Relaxed structures from a DFT study of a regular Ge-O bond near the interface of GeO2 on Ge(001)

They can include metastable forms and reference structures, such as a clean host or a free molecule. Learned potentials proposed many of the starting structures, and made any amorphous part.

A reaction's end (FGe124H7O63), relaxed in HSE06:
195
Lattice="11.3532 0 0 0 11.3532 0 0.4811 -0.3806 28.5721" pbc="T T T"
O 8.176 2.068 0.013
O 5.027 4.835 0.117
H 4.382 9.281 0.067
O 5.857 0.54 0.537
O 3.168 2.818 0.846
O 8.6 8.229 0.791
H 11.194 5.455 1.068
Ge 7.227 1.354 1.32
Ge 2.065 7.428 1.274
Ge 9.797 9.463 1.285
Ge 1.984 1.644 1.468
Ge 4.293 4.021 1.504
Ge 10.214 4.382 1.539
Ge 3.885 9.168 1.491
Ge 7.469 7.111 1.64
Ge 0.214 8.38 2.635
Ge 8.629 11.175 2.63
Ge 2.96 5.628 2.735
Ge 3.066 11.171 2.717
Ge 0.187 2.749 2.754
Ge 5.918 2.77 2.82
Ge 5.753 8.345 2.851
Ge 8.747 5.593 3.019
Ge 10.078 1.253 4.07
Ge 1.528 9.862 4.132
Ge 7.204 9.854 4.15
Ge 4.499 1.247 4.155
Ge 1.563 4.195 4.178
Ge 10.227 7.043 4.248
Ge 7.264 4.156 4.296
Ge 4.407 6.898 4.261
Ge 3.026 2.718 5.512
Ge 8.684 8.451 5.543
Ge 8.712 2.676 5.576
Ge 2.964 8.409 5.556
Ge 0.114 11.241 5.565
Ge 5.867 11.243 5.64
Ge 5.816 5.53 5.689
Ge 0.206 5.577 5.662
Ge 1.568 1.324 6.932
Ge 7.289 1.301 7.034
Ge 4.394 4.092 7.04
Ge 10.103 4.129 6.999
Ge 1.606 6.998 7.048
Ge 7.273 7.018 6.973
Ge 4.402 9.812 6.985
Ge 10.064 9.838 7.016
Ge 2.969 -0.101 8.355
Ge 0.178 2.719 8.4
Ge 5.843 2.701 8.43
Ge 3.004 5.553 8.448
Ge 8.664 5.574 8.37
Ge 5.837 8.404 8.401
Ge 11.487 8.401 8.413
Ge 8.673 -0.114 8.463
Ge 4.379 1.29 9.802
Ge 10.12 1.31 9.837
Ge 1.569 4.131 9.85
Ge 7.253 4.173 9.794
Ge 4.44 6.98 9.836
Ge 10.058 6.972 9.821
Ge 1.573 9.83 9.785
Ge 7.227 9.816 9.855
Ge 5.75 -0.133 11.226
Ge 11.536 -0.134 11.23
Ge 8.692 2.778 11.184
Ge 5.833 5.542 11.247
Ge 11.475 5.552 11.227
Ge 2.995 8.426 11.2
Ge 3.008 2.715 11.256
Ge 8.644 8.381 11.26
Ge 7.178 1.387 12.491
Ge 1.565 6.995 12.574
Ge 10.11 9.805 12.633
Ge 1.609 1.259 12.66
Ge 10.084 4.144 12.68
Ge 4.408 4.152 12.691
Ge 7.207 6.959 12.682
Ge 4.345 9.825 12.703
Ge 8.588 -0.037 13.81
Ge 11.555 2.685 14.024
Ge 2.932 5.597 14.03
Ge 5.843 2.703 14.07
Ge 8.653 5.569 14.091
Ge 5.724 8.354 14.081
Ge 11.561 8.368 14.06
Ge 2.966 -0.114 14.203
Ge 7.256 9.856 15.213
Ge 10.028 1.252 15.286
Ge 1.601 4.115 15.448
Ge 7.235 4.14 15.508
Ge 10.149 6.93 15.474
Ge 4.505 1.261 15.569
Ge 4.214 7.026 15.569
Ge 1.529 9.778 15.641
Ge 9.088 8.889 16.437
Ge 10.797 10.681 16.551
Ge 8.95 2.889 16.741
Ge 6.018 -0.209 16.825
Ge 3.325 3.019 16.837
Ge 11.334 5.284 16.841
Ge 5.606 5.448 16.78
Ge 2.922 8.472 17.224
O 10.092 4.106 17.274
O 4.466 4.249 17.439
H 6.929 0.657 17.692
O 6.425 6.398 18.032
O 8.357 8.88 18.059
H 0.562 5.74 18.162
O 10.523 -0.192 18.27
H 9.941 0.587 18.305
O 8.641 2.065 18.304
O 2.546 2.376 18.282
Ge 4.705 9.745 18.321
O 2.012 7.672 18.574
O 3.945 11.044 19.232
O 10.638 7.69 19.291
O 6.841 3.81 19.451
O 5.493 8.689 19.502
Ge 6.353 7.177 19.597
Ge 9.112 8.509 19.582
Ge 8.325 2.918 19.81
Ge 0.889 8.197 19.814
O 0.928 9.945 19.874
Ge 2.603 2.851 19.958
F 10.866 1.198 20.169
O 3.947 3.915 20.205
O 9.662 3.926 20.239
O 1.17 3.763 20.286
O 7.935 7.451 20.3
O 9.42 9.939 20.526
Ge 10.921 10.847 20.515
Ge 5.578 4.333 20.57
O 5.589 6.064 20.71
Ge 3.905 0.187 20.892
O 2.675 1.425 20.967
O 8.006 1.791 21.097
O 5.476 0.823 21.28
Ge 11.076 3.789 21.255
O 1.208 7.595 21.416
O 3.566 10.146 21.858
Ge 6.554 1.929 22.069
O 6.016 3.589 22.084
O 11.026 5.305 22.079
O 11.225 11.001 22.223
O 10.967 2.603 22.485
O 5.721 8.312 22.538
Ge 0.469 6.684 22.72
Ge 4.495 9.434 23.142
Ge 11.331 1.069 23.199
O 10.481 7.473 23.561
O 6.917 1.572 23.708
O 7.755 6.357 23.7
O 1.598 1.041 23.84
O 3.625 2.94 23.785
O 1.782 6.256 23.794
Ge 6.173 7.115 23.756
O 4.733 6.091 23.968
H 4.094 3.714 24.112
O 3.329 8.587 24.121
O 5.142 10.765 24.053
O 10.171 1.03 24.48
Ge 3.24 6.895 24.52
Ge 6.625 0.113 24.593
Ge 9.292 6.672 24.583
O 8.06 10.477 24.568
Ge 2.316 2.33 24.746
O 1.115 3.577 24.965
O 10.102 5.221 25.131
O 6.12 8.21 25.127
Ge 9.468 -0.232 25.445
O 10.583 9.784 25.545
Ge 11.295 4.295 26.012
O 8.786 7.607 25.989
O 6.419 0.649 26.246
O 2.957 1.629 26.213
O 3.128 6.61 26.242
Ge 7.151 7.986 26.497
O 1.766 10.258 26.452
H 9.1 0.333 26.792
O 10.438 3.011 26.838
O 0.596 7.744 26.883
Ge 11.637 9.444 26.868
Ge 2.732 0.173 27.122
O 0.865 5.122 27.26
O 6.437 6.599 27.262
Ge 1.812 6.599 27.417
O 6.965 9.444 27.44
O 4.25 10.732 27.475
Ge 5.982 10.913 27.52
O 8.14 4.342 27.667
Ge 9.396 3.248 28.227
Ge 6.968 5.406 28.426
O 10.888 9.875 28.398
O 1.828 0.582 28.557
